Relaxed structures from a DFT study of an O vacancy holding one H in amorphous In-Ga-Zn oxide (In:Ga:Zn = 1:1:2)

They can include metastable forms and reference structures, such as a clean host or a free molecule. Learned potentials proposed many of the starting structures, and made any amorphous part.

A periodic cell (Ga18HIn18O89Zn36, charge -1), relaxed in HSE06:
162
Lattice="12.7859 0 0 0 12.7859 0 0 0 12.7859" pbc="T T T"
O 12.197 4.515 0.009
O 10.993 7.542 0.082
Ga 12.641 8.418 0.211
Zn 11.161 11.505 0.237
O 5.01 11.972 0.443
O 2.768 5.378 0.548
In 4.814 9.828 0.462
H 7.031 10.181 0.548
O 12.699 10.27 0.464
In 11.531 2.3 0.586
Zn 8.473 3.161 0.559
O 9.706 10.286 0.651
Zn 7.219 7.361 0.795
In 10.394 5.554 0.938
O 8.016 12.781 0.931
O 6.617 2.694 0.963
O 1.555 12.742 1.219
O 11.249 0.33 1.321
In 0.867 5.398 1.277
Ga 8.193 11.032 1.355
In 4.206 6.646 1.478
O 0.691 7.502 1.53
Ga 1.282 10.948 1.456
Zn 6.383 0.774 1.582
O 10.085 3.448 1.565
Zn 9.986 8.623 1.589
O 3.021 10.337 1.572
O 5.733 8.265 1.731
O 8.893 7 1.76
O 0.285 2.579 2.005
Zn 4.129 11.868 2.419
O 11.756 5.555 2.511
O 4.707 4.929 2.649
Zn 6.246 3.776 2.825
In 1.506 1.153 2.964
Ga 10.991 0.382 3.097
O 8.01 10.42 3.073
O 5.537 0.223 3.208
O 3.236 2.295 3.186
O 7.963 4.5 3.197
O 1.544 4.721 3.168
Zn 12.315 7.284 3.162
O 11.107 8.754 3.166
O 0.923 10.389 3.177
O 3.072 7.356 3.276
Zn 12.453 3.82 3.355
Ga 3.306 4.087 3.45
Zn 9.527 3.446 3.465
Zn 8.201 6.403 3.466
In 2.893 9.369 3.502
O 4.89 10.164 3.544
O 9.534 1.384 3.581
In 6.264 8.505 3.896
Ga 12.069 10.103 3.921
O 10.764 11.473 3.853
O 2.88 12.595 3.926
O 12.493 0.874 4.104
Ga 4.335 1.238 4.434
Zn 1.96 6.221 4.429
O 5.621 2.701 4.478
Ga 9.068 10.857 4.457
O 11.047 3.747 4.646
Zn 5.99 11.471 4.642
O 0.102 6.67 4.996
O 3.186 4.792 5.229
O 9.367 6.487 5.169
Ga 8.934 1.147 5.263
Zn 11.132 5.575 5.279
O 2.781 9.755 5.548
O 6.877 9.91 5.51
O 8.272 12.267 5.459
O 12.555 9.658 5.633
Zn 3.016 11.666 5.69
Zn 7.382 6.421 5.78
O 5.04 7.601 5.787
Ga 12.226 1.072 5.887
O 8.16 2.678 5.876
O 4.892 12.504 5.853
O 3.411 1.786 6.025
O 9.729 10.028 5.983
Ga 6.37 3.149 6.063
Zn 4.624 5.741 6.192
Zn 9.573 8.116 6.191
O 10.438 1.383 6.422
O 6.415 4.938 6.467
Ga 3.69 8.579 6.595
In 0.317 7.943 6.666
O 0.581 2.216 6.784
Zn 9.606 3.496 6.778
In 2.642 3.456 6.877
O 12.694 12.422 6.883
O 2.288 7.49 7.116
Ga 6.487 9.177 7.138
In 11.626 10.7 7.117
Zn 8.539 11.203 7.128
O 10.963 4.739 7.185
O 7.734 7.758 7.249
O 11.107 7.818 7.32
In 4.366 0.67 7.643
O 5.809 2.295 7.665
O 1.142 4.657 7.697
O 2.668 11.996 7.682
O 3.888 4.981 7.927
O 4.811 9.272 7.892
Zn 1.302 0.71 7.988
In 12.354 3.433 8.153
O 10.168 11.55 8.331
In 9.999 0.862 8.442
O 7.339 10.354 8.354
O 0.303 9.934 8.542
O 7.955 0.376 8.559
O 2.91 1.983 8.624
O 9.168 2.845 8.697
In 2.186 6.09 8.725
In 11.105 6.221 8.665
Zn 7.824 6.974 8.964
O 0.219 7.081 8.958
Ga 1.752 11.049 9.044
O 11.779 1.6 9.144
In 7.152 2.226 9.215
Zn 5.191 5.022 9.309
Ga 7.052 11.819 9.448
O 5.229 12.171 9.512
Zn 4.622 10.214 9.585
O 9.4 6.266 9.804
Ga 12.535 8.691 9.814
O 1.062 12.58 9.831
O 11.533 4.392 9.884
O 6.263 6.481 9.887
O 2.784 10.024 10.102
O 10.776 9.035 10.205
Zn 10.061 10.836 10.199
Ga 3.143 2.662 10.298
O 3.307 6.723 10.332
Ga 12.337 0.527 10.545
O 7.3 3.879 10.486
In 9.534 3.899 10.548
O 1.908 4.029 10.52
O 4.577 3.794 10.771
O 8.203 11.422 10.869
O 6.61 1.229 11.08
Zn 0.152 3.882 11.176
Zn 2.553 8.405 11.193
O 5.573 9.518 11.176
O 11.058 12.197 11.175
Zn 5.173 7.494 11.257
Zn 9.823 7.715 11.295
O 0.651 8.348 11.354
Zn 4.956 0.107 11.5
O 3.389 1.328 11.534
Zn 7.294 5.689 11.478
Zn 3.216 5.178 11.553
Zn 7.469 9.76 11.617
O 0.134 1.787 11.795
O 8.004 7.949 11.807
Zn 8.381 0.55 11.896
O 9.579 2.158 11.872
Zn 6.01 3.019 11.9
O 8.946 4.948 12.313
Zn 1.809 0.944 12.44
O 5.845 6.172 12.699
O 3.752 8.121 12.659

A periodic cell (Ga18HIn18O89Zn36, charge +1), relaxed in r2SCAN:
162
Lattice="12.7859 0 0 0 12.7859 0 0 0 12.7859" pbc="T T T"
O 12.309 4.631 0.014
O 11.04 7.6 0.075
Ga 12.679 8.472 0.21
In 5.244 10.283 0.19
Zn 10.959 11.43 0.272
O 4.822 12.377 0.38
O 2.928 5.652 0.52
O 12.611 10.313 0.496
In 11.485 2.21 0.573
O 9.426 10.18 0.623
Zn 8.474 3.159 0.669
Zn 7.362 7.347 0.671
In 10.493 5.54 0.89
O 6.62 2.622 0.955
O 7.934 12.634 1.037
In 0.997 5.565 1.231
O 11.2 0.242 1.346
O 1.714 12.733 1.28
Ga 7.843 10.844 1.433
Ga 1.268 10.935 1.43
Zn 6.248 0.689 1.485
O 3.058 10.363 1.539
O 10.144 3.472 1.599
O 0.783 7.664 1.579
Zn 9.989 8.605 1.621
In 4.504 6.466 1.682
O 8.986 6.93 1.682
O 0.275 2.511 1.958
Zn 3.771 12.19 2.15
O 11.88 5.621 2.451
O 6.337 7.36 2.461
H 5.364 10.168 2.65
O 4.772 4.665 2.684
Zn 6.276 3.479 2.872
O 5.412 0.068 3.147
Ga 10.892 0.341 3.113
In 1.401 1.119 3.058
O 1.629 4.692 3.062
O 3.218 2.156 3.166
Zn 12.496 3.865 3.212
O 7.956 4.315 3.241
Zn 7.984 6.183 3.184
Zn 12.348 7.307 3.197
O 11.063 8.717 3.215
O 7.919 10.223 3.21
O 0.898 10.367 3.166
O 3.261 7.312 3.255
Ga 3.306 3.935 3.449
In 2.844 9.313 3.371
Zn 9.638 3.464 3.522
O 5.005 9.989 3.533
O 9.497 1.418 3.621
Ga 12.051 10.077 3.929
O 10.709 11.426 3.891
O 2.771 12.513 3.954
O 12.374 0.88 4.112
In 6.412 8.498 4.198
Zn 2.095 6.188 4.334
Ga 4.287 1.11 4.462
O 5.628 2.537 4.53
Ga 9.05 10.787 4.527
O 11.181 3.877 4.612
Zn 6.088 11.564 4.676
O 0.327 6.683 4.944
O 8.097 7.236 4.868
O 3.165 4.704 5.204
Ga 8.856 1.125 5.284
O 2.959 9.642 5.435
O 8.168 12.229 5.433
Zn 11.603 5.471 5.564
O 12.537 9.607 5.65
O 6.78 9.915 5.689
Zn 2.968 11.573 5.671
O 5.178 7.437 5.821
O 4.851 12.471 5.815
Ga 12.142 1.119 5.893
O 3.356 1.761 6.016
O 8.088 2.641 5.953
Ga 6.29 3.063 6.132
Zn 9.397 8.081 6.142
O 9.675 10.007 6.094
Zn 4.502 5.631 6.247
Zn 7.107 6.428 6.322
O 10.357 1.344 6.463
Ga 3.797 8.508 6.598
O 6.288 4.817 6.736
O 11.014 7.175 6.708
In 0.378 7.911 6.67
O 0.533 2.244 6.765
O 12.719 12.446 6.806
In 2.516 3.423 6.862
Zn 9.513 3.393 6.903
In 11.633 10.757 7.077
O 10.92 4.541 7.245
O 2.378 7.47 7.162
Zn 8.49 11.343 7.25
Ga 6.58 9.241 7.386
In 4.307 0.653 7.632
O 1.027 4.742 7.642
O 7.779 7.786 7.586
O 2.635 11.937 7.603
O 5.719 2.296 7.744
Zn 1.272 0.685 7.941
O 3.8 4.916 7.975
O 4.837 9.209 7.96
In 12.377 3.377 8.267
O 10.221 11.55 8.344
In 9.981 0.829 8.544
O 0.314 9.908 8.486
O 7.402 10.408 8.525
O 7.929 0.259 8.563
O 2.771 2.012 8.593
In 11.027 6.162 8.602
O 9.134 2.779 8.795
In 2.159 6.058 8.794
O 0.098 7.161 8.804
Ga 1.753 11.035 8.997
Zn 5.33 4.845 9.132
O 11.79 1.554 9.196
In 7.123 2.096 9.232
O 5.129 12.394 9.347
Zn 7.836 7.277 9.461
Zn 4.607 10.386 9.506
Ga 6.97 11.8 9.722
Ga 12.585 8.714 9.827
O 1.091 12.569 9.771
O 11.527 4.39 9.942
O 9.451 6.255 9.893
O 6.219 6.364 9.942
O 10.799 9.009 10.115
O 2.828 10.097 10.093
Ga 3.088 2.741 10.228
Zn 10.173 10.847 10.186
O 3.233 6.801 10.409
O 7.272 3.775 10.51
O 1.897 4.168 10.461
Ga 12.418 0.492 10.587
In 9.529 3.867 10.605
O 4.585 3.796 10.746
O 5.986 10.521 10.937
O 8.464 11.577 10.926
O 6.646 1.113 11.099
Zn 0.173 3.902 11.208
Zn 5.102 7.306 11.2
O 11.185 12.132 11.238
Zn 4.814 0.226 11.307
Zn 9.92 7.688 11.29
Zn 2.665 8.549 11.271
O 0.739 8.393 11.357
O 3.3 1.46 11.512
Zn 7.167 5.44 11.53
Zn 3.286 5.177 11.551
O 7.999 8.03 11.555
Zn 7.811 9.909 11.684
O 0.16 1.818 11.809
Zn 5.969 2.89 11.899
Zn 8.444 0.494 12.043
O 9.613 2.12 11.984
O 8.9 4.911 12.361
O 4.26 8.551 12.381
Zn 1.818 1.067 12.561
O 5.895 6.223 12.764

A periodic cell (Ga18HIn18O89Zn36, charge +1), relaxed in HSE06:
162
Lattice="12.7859 0 0 0 12.7859 0 0 0 12.7859" pbc="T T T"
O 11.045 7.624 0.071
Ga 12.689 8.474 0.193
In 5.269 10.282 0.17
Zn 10.975 11.399 0.274
O 4.817 12.348 0.377
O 2.959 5.679 0.531
O 12.632 10.306 0.5
In 11.444 2.119 0.585
O 9.424 10.174 0.629
Zn 8.474 3.216 0.719
Zn 7.369 7.371 0.679
In 10.534 5.554 0.869
O 6.623 2.604 0.957
O 7.92 12.619 1.036
In 1.031 5.619 1.238
O 1.703 12.722 1.294
O 11.189 0.193 1.382
Ga 7.859 10.839 1.445
Zn 6.236 0.668 1.482
Ga 1.264 10.925 1.462
O 10.203 3.475 1.573
O 0.783 7.689 1.577
Zn 10.003 8.598 1.625
O 3.045 10.354 1.568
In 4.529 6.437 1.709
O 8.998 6.926 1.666
O 0.248 2.475 1.94
Zn 3.762 12.172 2.156
O 11.879 5.641 2.449
O 6.337 7.351 2.477
H 5.374 10.143 2.643
O 4.764 4.651 2.712
Zn 6.269 3.46 2.872
O 1.624 4.689 3.04
O 5.393 0.054 3.144
Ga 10.91 0.323 3.147
In 1.396 1.119 3.053
O 7.979 4.299 3.101
O 3.198 2.157 3.177
Zn 12.473 3.872 3.155
Zn 7.999 6.177 3.172
O 3.25 7.299 3.244
Zn 12.346 7.319 3.191
O 11.065 8.728 3.228
O 7.93 10.242 3.219
O 0.892 10.349 3.19
In 2.85 9.293 3.37
Zn 9.646 3.449 3.496
Ga 3.286 3.929 3.454
O 5.016 9.963 3.521
O 9.516 1.406 3.624
O 10.719 11.424 3.935
Ga 12.051 10.072 3.958
O 2.758 12.53 3.964
O 12.388 0.887 4.13
In 6.414 8.488 4.202
Zn 2.079 6.176 4.327
Ga 4.274 1.104 4.461
O 5.644 2.501 4.519
Ga 9.047 10.793 4.547
O 11.175 3.882 4.588
Zn 6.064 11.554 4.668
O 0.319 6.683 4.946
O 8.092 7.228 4.859
O 3.132 4.692 5.207
Ga 8.871 1.131 5.285
O 2.974 9.643 5.419
O 8.187 12.241 5.448
Zn 11.587 5.463 5.552
O 12.521 9.597 5.681
O 6.779 9.913 5.674
Zn 2.96 11.572 5.672
O 5.161 7.439 5.807
O 4.84 12.474 5.812
Ga 12.153 1.13 5.907
O 8.111 2.661 5.918
O 3.375 1.782 6.028
Ga 6.306 3.044 6.112
Zn 9.391 8.08 6.141
O 9.673 10.004 6.105
Zn 4.508 5.609 6.207
Zn 7.084 6.451 6.325
O 10.366 1.355 6.468
O 6.283 4.811 6.621
Ga 3.789 8.508 6.589
O 10.995 7.145 6.705
In 0.347 7.893 6.665
O 0.537 2.248 6.793
O 12.717 12.451 6.807
In 2.529 3.425 6.886
Zn 9.522 3.386 6.918
In 11.641 10.771 7.091
O 2.353 7.494 7.16
O 10.945 4.526 7.255
Zn 8.501 11.35 7.258
Ga 6.573 9.26 7.375
In 4.32 0.663 7.622
O 7.755 7.798 7.583
O 2.633 11.948 7.604
O 5.755 2.285 7.728
O 1.051 4.72 7.694
Zn 1.292 0.692 7.937
O 4.833 9.209 7.942
O 3.805 4.94 7.961
In 12.384 3.376 8.29
O 10.229 11.573 8.336
In 9.975 0.844 8.535
O 0.3 9.934 8.506
O 7.38 10.434 8.508
O 7.94 0.281 8.579
O 2.804 2.017 8.6
In 11.025 6.143 8.601
O 9.122 2.785 8.802
In 2.168 6.084 8.769
O 0.075 7.171 8.786
Ga 1.743 11.054 8.996
O 11.766 1.563 9.208
In 7.119 2.107 9.24
Zn 5.254 4.879 9.199
O 5.128 12.405 9.321
Zn 7.836 7.279 9.456
Zn 4.608 10.407 9.478
Ga 6.969 11.822 9.719
Ga 12.576 8.719 9.821
O 1.083 12.589 9.765
O 9.462 6.279 9.878
O 11.509 4.369 9.954
O 6.227 6.353 9.958
O 10.801 9.028 10.12
O 2.83 10.113 10.066
Zn 10.182 10.869 10.18
Ga 3.082 2.718 10.251
O 3.228 6.78 10.399
O 1.888 4.121 10.501
Ga 12.409 0.497 10.582
O 7.291 3.745 10.557
In 9.534 3.823 10.632
O 4.575 3.778 10.764
O 5.983 10.557 10.922
O 8.467 11.579 10.915
O 6.63 1.096 11.08
Zn 0.152 3.898 11.242
Zn 5.108 7.293 11.228
Zn 2.671 8.562 11.232
Zn 4.799 0.204 11.302
Zn 9.92 7.703 11.284
O 0.742 8.399 11.34
O 11.204 12.126 11.25
O 3.283 1.433 11.524
Zn 7.196 5.446 11.532
O 7.995 8.04 11.538
Zn 3.238 5.165 11.559
Zn 7.801 9.917 11.666
O 0.126 1.81 11.829
Zn 5.975 2.869 11.906
Zn 8.417 0.49 12.047
O 9.611 2.101 12.003
O 4.265 8.592 12.335
O 8.939 4.914 12.355
Zn 1.795 1.069 12.58
O 12.372 4.783 12.775
O 5.916 6.229 12.778

A periodic cell (Ga18HIn18O89Zn36, charge +1), relaxed in r2SCAN:
162
Lattice="12.7859 0 0 0 12.7859 0 0 0 12.7859" pbc="T T T"
O 11.003 7.576 0.078
Ga 12.657 8.443 0.198
In 5.135 10.277 0.301
Zn 10.971 11.423 0.282
O 2.864 5.531 0.445
O 4.833 12.389 0.414
O 12.61 10.282 0.504
In 11.489 2.218 0.581
Zn 8.466 3.13 0.624
Zn 7.436 7.207 0.577
O 9.454 10.181 0.654
In 10.48 5.52 0.868
O 6.611 2.655 0.965
O 7.937 12.631 1.072
In 0.948 5.48 1.19
O 11.205 0.247 1.348
O 1.673 12.722 1.271
Ga 1.275 10.913 1.431
Zn 6.257 0.711 1.495
In 4.362 6.503 1.535
O 0.777 7.578 1.511
O 3.076 10.378 1.472
Ga 7.859 10.834 1.464
O 10.104 3.463 1.593
O 8.96 6.922 1.733
Zn 9.992 8.615 1.651
O 0.273 2.54 1.966
H 5.909 8.602 1.967
O 6.176 7.698 2.224
Zn 3.803 12.177 2.185
O 11.848 5.598 2.438
O 4.781 4.78 2.661
Zn 6.281 3.574 2.858
In 1.416 1.137 3.032
O 1.635 4.714 3.042
Ga 10.918 0.316 3.12
O 5.398 0.153 3.154
O 3.222 2.199 3.159
Zn 12.511 3.872 3.245
O 3.25 7.344 3.18
Zn 12.398 7.283 3.158
O 11.108 8.688 3.209
O 7.998 10.159 3.224
O 0.956 10.315 3.158
Ga 3.333 3.981 3.426
O 7.979 4.333 3.354
Zn 8.33 6.144 3.358
In 3.023 9.385 3.383
O 5.08 9.98 3.409
Zn 9.659 3.409 3.515
O 9.524 1.397 3.634
Ga 12.099 10.053 3.921
O 10.75 11.402 3.895
O 2.768 12.526 3.943
O 12.397 0.882 4.11
In 6.406 8.594 4.233
Zn 2.107 6.232 4.282
Ga 4.301 1.164 4.455
O 5.604 2.641 4.522
Zn 5.859 11.45 4.545
O 11.181 3.884 4.62
Ga 9.073 10.798 4.553
O 0.335 6.677 4.93
O 8.042 7.284 4.867
O 3.155 4.733 5.181
Ga 8.883 1.124 5.304
O 2.958 9.668 5.466
O 8.257 12.229 5.483
Zn 11.619 5.471 5.576
O 12.553 9.613 5.657
O 6.787 9.976 5.747
Zn 2.937 11.605 5.678
O 5.174 7.449 5.816
O 4.841 12.487 5.795
Ga 12.161 1.116 5.891
O 3.37 1.779 6.007
O 8.086 2.631 5.965
Ga 6.296 3.083 6.137
O 9.691 9.996 6.117
Zn 4.475 5.645 6.238
Zn 9.383 8.095 6.208
Zn 7.046 6.465 6.347
O 10.386 1.377 6.477
Ga 3.798 8.531 6.614
O 11.006 7.166 6.699
In 0.386 7.911 6.652
O 0.547 2.242 6.765
In 2.502 3.429 6.838
O 6.277 4.832 6.789
O 12.72 12.445 6.82
Zn 9.513 3.387 6.913
In 11.629 10.754 7.082
O 10.916 4.54 7.247
O 2.385 7.472 7.155
Zn 8.473 11.341 7.27
Ga 6.579 9.265 7.42
In 4.316 0.649 7.622
O 1.009 4.752 7.613
O 7.776 7.793 7.592
O 2.637 11.931 7.625
O 5.726 2.303 7.748
Zn 1.267 0.677 7.968
O 3.776 4.91 7.954
O 4.838 9.194 7.994
In 12.376 3.374 8.256
O 10.225 11.54 8.364
In 10 0.816 8.545
O 0.318 9.911 8.491
O 7.943 0.229 8.604
O 2.774 1.99 8.57
In 11.028 6.16 8.601
O 7.426 10.379 8.586
O 9.141 2.756 8.797
In 2.147 6.059 8.772
O 0.097 7.164 8.786
Zn 5.356 4.804 9.047
Ga 1.755 11.025 9.02
O 11.811 1.547 9.2
In 7.129 2.057 9.236
O 5.141 12.384 9.34
Zn 7.826 7.28 9.476
Zn 4.588 10.387 9.525
Ga 12.583 8.713 9.819
Ga 6.963 11.773 9.762
O 1.097 12.556 9.806
O 11.527 4.385 9.934
O 9.445 6.249 9.884
O 6.201 6.343 9.912
O 10.796 9.003 10.108
O 2.816 10.074 10.13
Ga 3.096 2.702 10.205
Zn 10.123 10.829 10.206
O 1.883 4.119 10.416
O 3.225 6.793 10.397
O 7.285 3.735 10.498
Ga 12.406 0.472 10.598
In 9.533 3.862 10.597
O 4.596 3.768 10.695
O 5.9 10.529 11
O 8.426 11.527 10.982
O 6.647 1.096 11.121
Zn 0.172 3.84 11.185
Zn 5.091 7.273 11.192
O 11.154 12.127 11.241
Zn 4.832 0.181 11.325
Zn 9.909 7.701 11.275
O 0.726 8.368 11.35
Zn 2.659 8.518 11.302
O 3.32 1.433 11.5
Zn 3.28 5.13 11.473
Zn 7.12 5.381 11.474
O 7.983 8.025 11.541
O 0.163 1.793 11.818
Zn 7.682 9.898 11.801
Zn 5.95 2.863 11.893
O 9.607 2.112 11.979
Zn 8.452 0.461 12.063
O 8.873 4.925 12.353
Zn 1.835 1.01 12.529
O 4.239 8.433 12.484
O 12.251 4.548 12.773
O 5.895 6.154 12.755

A periodic cell (Ga18HIn18O89Zn36, charge +1), relaxed in HSE06:
162
Lattice="12.7859 0 0 0 12.7859 0 0 0 12.7859" pbc="T T T"
O 11.01 7.58 0.07
Ga 12.665 8.44 0.18
In 5.157 10.279 0.283
Zn 10.993 11.404 0.292
O 4.828 12.367 0.414
O 2.877 5.555 0.457
O 12.634 10.269 0.511
In 11.474 2.171 0.599
Zn 8.477 3.14 0.629
Zn 7.419 7.269 0.586
O 9.46 10.177 0.668
In 10.5 5.523 0.855
O 6.622 2.638 0.965
O 7.928 12.615 1.068
In 0.964 5.51 1.198
O 1.668 12.705 1.285
O 11.202 0.224 1.373
Zn 6.249 0.688 1.492
O 0.769 7.584 1.505
O 3.076 10.364 1.497
Ga 7.877 10.825 1.471
Ga 1.281 10.895 1.458
O 10.133 3.461 1.576
In 4.383 6.452 1.568
Zn 10.008 8.605 1.65
O 8.958 6.923 1.713
O 0.25 2.508 1.975
H 5.842 8.592 2.017
O 6.153 7.697 2.239
Zn 3.794 12.162 2.188
O 11.838 5.611 2.436
O 4.769 4.745 2.682
Zn 6.282 3.549 2.863
In 1.41 1.125 3.032
O 1.627 4.708 3.03
Ga 10.937 0.308 3.144
O 5.38 0.142 3.151
O 3.201 2.191 3.172
Zn 12.488 3.878 3.215
O 3.24 7.325 3.167
Zn 12.394 7.289 3.151
O 11.112 8.695 3.22
O 8.005 10.18 3.236
O 0.956 10.292 3.177
O 7.986 4.334 3.293
Zn 8.325 6.147 3.338
Ga 3.31 3.965 3.438
In 3.039 9.358 3.378
O 5.088 9.953 3.407
Zn 9.653 3.4 3.497
O 9.543 1.388 3.64
Ga 12.102 10.048 3.941
O 10.764 11.401 3.918
O 2.756 12.534 3.949
O 12.411 0.882 4.132
In 6.427 8.606 4.237
Zn 2.096 6.217 4.282
Ga 4.29 1.156 4.456
O 5.617 2.603 4.518
Zn 5.837 11.446 4.534
O 11.166 3.894 4.606
Ga 9.082 10.809 4.565
O 8.043 7.293 4.847
O 0.328 6.677 4.931
O 3.134 4.721 5.186
Ga 8.903 1.133 5.307
O 2.977 9.667 5.446
O 8.29 12.242 5.498
Zn 11.6 5.47 5.568
O 12.54 9.607 5.681
O 6.787 9.986 5.742
Zn 2.93 11.601 5.679
O 5.165 7.452 5.799
O 4.827 12.489 5.79
Ga 12.174 1.127 5.908
O 8.111 2.647 5.94
O 3.38 1.796 6.017
Ga 6.318 3.072 6.117
O 9.698 9.998 6.123
Zn 4.495 5.62 6.202
Zn 9.379 8.101 6.206
Zn 7.032 6.489 6.33
O 10.399 1.391 6.485
In 0.359 7.898 6.643
Ga 3.798 8.53 6.6
O 6.282 4.832 6.683
O 10.989 7.144 6.696
O 0.551 2.248 6.795
O 12.718 12.452 6.826
In 2.521 3.43 6.865
Zn 9.528 3.387 6.923
O 2.364 7.498 7.145
In 11.636 10.769 7.091
O 10.945 4.532 7.26
Zn 8.487 11.347 7.277
Ga 6.573 9.283 7.412
In 4.33 0.661 7.606
O 7.757 7.805 7.582
O 2.635 11.942 7.624
O 5.76 2.297 7.731
O 1.041 4.732 7.666
O 3.79 4.934 7.944
Zn 1.291 0.687 7.963
O 4.836 9.193 7.977
In 12.387 3.377 8.28
O 10.234 11.564 8.357
In 9.995 0.834 8.536
O 0.3 9.936 8.508
O 7.957 0.254 8.615
O 2.808 1.996 8.576
In 11.029 6.149 8.6
O 7.41 10.404 8.571
In 2.165 6.091 8.741
O 9.129 2.769 8.802
O 0.079 7.176 8.764
Ga 1.74 11.045 9.014
Zn 5.289 4.827 9.124
O 11.783 1.565 9.221
In 7.126 2.071 9.239
O 5.145 12.401 9.303
Zn 7.825 7.269 9.459
Zn 4.585 10.418 9.491
Ga 12.573 8.718 9.81
Ga 6.965 11.8 9.75
O 1.085 12.577 9.796
O 11.514 4.375 9.945
O 6.21 6.332 9.933
O 9.454 6.27 9.867
O 10.796 9.015 10.112
O 2.816 10.094 10.097
Ga 3.091 2.674 10.229
Zn 10.135 10.846 10.198
O 3.215 6.774 10.386
O 7.291 3.714 10.539
O 1.873 4.065 10.457
Ga 12.394 0.476 10.596
In 9.538 3.829 10.61
O 4.58 3.752 10.72
O 5.893 10.585 10.98
O 8.43 11.53 10.966
O 6.637 1.081 11.1
Zn 0.151 3.829 11.211
Zn 5.093 7.265 11.211
Zn 4.83 0.153 11.316
Zn 9.902 7.713 11.271
O 0.726 8.374 11.331
Zn 2.663 8.537 11.261
O 11.177 12.113 11.252
O 3.31 1.396 11.504
Zn 3.227 5.121 11.478
Zn 7.148 5.39 11.491
O 7.974 8.036 11.532
O 0.139 1.777 11.839
Zn 7.663 9.911 11.768
Zn 5.954 2.842 11.899
O 9.609 2.097 11.987
Zn 8.433 0.45 12.062
O 8.91 4.92 12.339
O 4.246 8.489 12.423
Zn 1.819 0.994 12.538
O 12.289 4.608 12.782
O 5.902 6.167 12.771

A periodic cell (Ga18HIn18O89Zn36, charge +1), relaxed in r2SCAN:
162
Lattice="12.7859 0 0 0 12.7859 0 0 0 12.7859" pbc="T T T"
O 12.278 4.531 0.081
O 10.942 7.605 0.057
Ga 12.6 8.428 0.228
Zn 11.041 11.518 0.225
In 4.578 10.193 0.414
O 2.855 5.557 0.517
O 12.492 10.262 0.478
O 7.438 12.099 0.504
In 11.575 2.257 0.677
Zn 8.475 3.119 0.702
Zn 7.326 7.375 0.672
O 4.604 12.311 0.714
O 9.558 10.333 0.758
In 10.47 5.566 0.899
O 6.642 2.495 0.974
O 2.629 9.995 1.161
In 0.955 5.511 1.298
O 1.422 12.729 1.253
O 11.144 0.295 1.39
Zn 6.18 0.586 1.442
Ga 1.111 10.947 1.404
O 10.123 3.471 1.616
In 4.455 6.464 1.588
O 0.673 7.601 1.605
O 8.977 6.933 1.698
Zn 9.93 8.643 1.673
Ga 8.52 11.406 1.826
O 0.271 2.521 2.126
O 6.282 7.362 2.376
O 11.829 5.574 2.499
O 4.752 4.669 2.637
Zn 4.205 11.897 2.649
O 4.88 9.978 2.653
H 8.829 12.595 2.752
Zn 6.254 3.491 2.867
In 1.508 1.075 3.033
O 1.609 4.682 3.133
Ga 11.013 0.37 3.188
O 3.274 2.17 3.213
O 7.926 4.341 3.25
Zn 7.902 6.217 3.155
O 3.2 7.245 3.197
Zn 12.261 7.275 3.226
In 2.821 9.245 3.183
O 8.099 10.112 3.179
O 0.918 10.393 3.177
O 5.723 0.189 3.343
O 11.043 8.742 3.293
Zn 12.492 3.872 3.361
Zn 9.638 3.548 3.538
Ga 3.314 3.964 3.478
O 9.7 1.535 3.75
In 6.382 8.853 3.794
Ga 12.115 10.057 3.985
O 10.834 11.453 3.998
O 2.915 12.49 3.973
O 12.526 0.822 4.191
Zn 2.067 6.197 4.37
Ga 4.329 1.207 4.546
Ga 9.174 10.758 4.524
O 5.604 2.654 4.591
O 11.127 3.926 4.72
O 8.022 7.435 4.687
Zn 6.355 11.887 4.879
O 0.286 6.678 4.976
O 3.16 4.716 5.241
Ga 8.959 1.157 5.343
O 3.109 9.675 5.251
O 8.297 12.23 5.446
O 6.56 10.019 5.503
Zn 11.542 5.52 5.647
O 12.606 9.622 5.717
Zn 3.066 11.546 5.724
O 5.1 7.45 5.8
Ga 12.229 1.148 5.947
O 4.891 12.553 5.888
O 8.121 2.638 6.011
Zn 6.958 6.558 6
Zn 9.345 8.053 6.032
O 3.303 1.755 6.057
O 9.7 9.975 6.107
Ga 6.342 3.156 6.159
Zn 4.498 5.65 6.28
O 10.44 1.384 6.52
Ga 3.757 8.536 6.524
O 6.349 4.919 6.679
O 10.931 7.188 6.748
In 0.3 7.872 6.712
O 0.555 2.296 6.861
In 2.52 3.441 6.907
Zn 9.575 3.414 6.911
O 12.746 12.494 6.929
In 11.714 10.771 7.142
O 2.329 7.549 7.161
Ga 6.459 9.299 7.199
Zn 8.61 11.261 7.246
O 10.922 4.596 7.358
O 7.678 7.864 7.361
In 4.313 0.683 7.686
O 1.052 4.791 7.689
O 2.661 11.895 7.669
O 5.708 2.384 7.761
O 4.772 9.263 7.923
Zn 1.313 0.682 8.029
O 3.813 4.933 8.002
O 7.972 0.337 8.41
In 12.4 3.451 8.354
O 7.325 10.412 8.386
O 10.247 11.554 8.354
In 10.053 0.837 8.566
O 2.81 1.978 8.637
O 0.321 9.939 8.596
In 10.94 6.224 8.715
O 9.179 2.772 8.825
In 2.188 6.132 8.771
O 0.039 7.186 8.827
Zn 7.747 7.137 9.083
Ga 1.794 11.014 9.102
In 7.147 2.135 9.2
Zn 5.293 4.814 9.21
O 11.823 1.618 9.278
O 5.199 12.294 9.271
Ga 7.013 11.89 9.47
Zn 4.618 10.352 9.566
O 6.251 6.358 9.932
O 9.313 6.474 9.933
Ga 12.553 8.721 9.896
O 1.128 12.559 9.878
O 11.492 4.45 10.034
O 10.771 9.047 10.172
O 2.842 10.03 10.208
Zn 10.111 10.844 10.206
Ga 3.128 2.616 10.31
O 3.241 6.749 10.431
O 7.283 3.746 10.529
O 1.892 4.01 10.501
Ga 12.435 0.517 10.645
In 9.564 3.732 10.68
O 8.353 11.587 10.747
O 4.576 3.746 10.79
O 6.593 1.102 11.041
O 11.102 12.207 11.192
Zn 0.18 3.855 11.267
Zn 5.147 7.207 11.259
O 5.593 10.688 11.347
Zn 9.659 7.928 11.369
O 0.712 8.318 11.4
Zn 2.641 8.442 11.378
O 3.435 1.263 11.508
Zn 3.216 5.103 11.549
Zn 7.273 5.447 11.49
Zn 4.957 12.73 11.473
Zn 8.357 0.483 11.905
O 0.213 1.784 11.894
Zn 5.976 2.853 11.911
O 7.85 8.439 11.917
O 9.543 2.034 12.032
Zn 7.502 10.328 12.003
O 8.943 4.869 12.349
Zn 1.94 0.878 12.522
O 4.226 8.242 12.57
O 5.955 6.076 12.744
